Relaxed surfaces of In13Se21Bi2 (R-3)

Miller indices refer to the conventional cell with roughly a = 10.5 Å, c = 32.0 Å. A slab's termination, or an adsorbate's site, needn't be the most stable one. Unless it was free, the lattice is the bulk crystal's, which may come from another functional.

A (0001) slab (4 Bi, 26 In and 42 Se atoms), relaxed in r2SCAN+rVV10 with the first 36 atoms held:
72
Lattice="10.5842 0 0 -5.2921 9.1661 0 0 0 32.4336" pbc="T T F"
Se 5.292 3.055 12.121
Se 1.629 4.177 12.078
Se -2.489 5.667 12.078
Se 0.86 8.488 12.078
Se 2.489 0.444 12.164
Se 8.955 1.934 12.164
Se 4.432 6.788 12.164
Bi 0 6.111 13.606
In 4.643 0.916 14.005
In 0.89 2.137 13.965
In 7.469 3.563 14.005
In 3.764 4.687 14.005
In -3.886 7.327 13.965
In 2.996 8.868 13.965
Se 0 0 15.284
Se -0.722 3.951 15.317
Se 2.231 6.565 15.317
Se -1.509 7.816 15.317
Se 6.828 1.384 15.421
Se 3.076 2.561 15.421
Se 5.972 5.222 15.421
In 0 6.111 17.013
Se 2.216 0.495 18.605
Se 9.048 1.672 18.605
Se 4.613 7 18.605
Se 5.292 3.055 18.742
Se 1.509 4.405 18.709
Se -2.231 5.657 18.709
Se 0.722 8.27 18.709
In 0.649 2.139 20.02
In -3.764 7.535 20.02
In 3.115 8.658 20.02
In 4.402 0.918 20.06
In 7.588 3.354 20.06
In 3.886 4.895 20.06
Bi 0 6.111 20.42
In 0 0 6.877
Se 4.606 0.882 8.849
Se 7.518 3.548 8.849
Se 3.753 4.736 8.849
Se 0.738 2.173 8.894
Se -3.779 7.44 8.894
Se 3.041 8.719 8.894
Se 0 6.111 9.012
In 6.825 1.411 10.248
In 3.101 2.55 10.248
In 5.95 5.205 10.248
In -0.863 3.942 10.294
In 2.31 6.448 10.294
In -1.447 7.942 10.294
Bi 0 0 10.498
Se 6.885 1.102 21.811
Se 2.804 2.653 21.811
Se 6.187 5.411 21.811
Se 0 0 21.875
Se -0.875 3.725 21.903
Se 2.504 6.546 21.903
Se -1.629 8.062 21.903
Bi 5.292 3.055 23.694
In 1.537 4.291 23.746
In -2.344 5.69 23.746
In 0.807 8.351 23.746
In 2.23 0.482 23.769
In 9.052 1.69 23.769
In 4.594 6.994 23.769
Se 0 6.111 24.92
Se 4.52 0.855 25.146
Se 0.715 2.173 25.12
Se 7.583 3.487 25.146
Se 3.773 4.824 25.146
Se -3.768 7.461 25.12
Se 3.053 8.699 25.12
